Relaxed crystal structures

Li3BN2 (P21/c), relaxed in r2SCAN:
{"group": "P2_1/c", "cell": {"a": 5.106, "b": 7.037, "c": 6.722, "beta": 112.89}, "sites": [["Li", "4e", 0.2427, 0.2078, 0.3136], ["Li", "4e", 0.2487, 0.5125, 0.1247], ["Li", "4e", 0.2503, 0.5167, 0.5011], ["B", "4e", 0.2851, 0.6803, 0.8239], ["N", "4e", 0.0652, 0.5618, 0.7814], ["N", "4e", 0.4937, 0.2033, 0.1339]]}

CeN (Fm-3m), relaxed in r2SCAN:
{"group": "Fm-3m", "cell": {"a": 5.08}, "sites": [["Ce", "4a", 0, 0, 0], ["N", "4b", 0.5, 0.5, 0.5]]}

KN2 (I4/mmm), relaxed in r2SCAN:
{"group": "I4/mmm", "cell": {"a": 4.095, "c": 6.609}, "sites": [["K", "2a", 0, 0, 0], ["N", "4e", 0, 0, 0.4118]]}
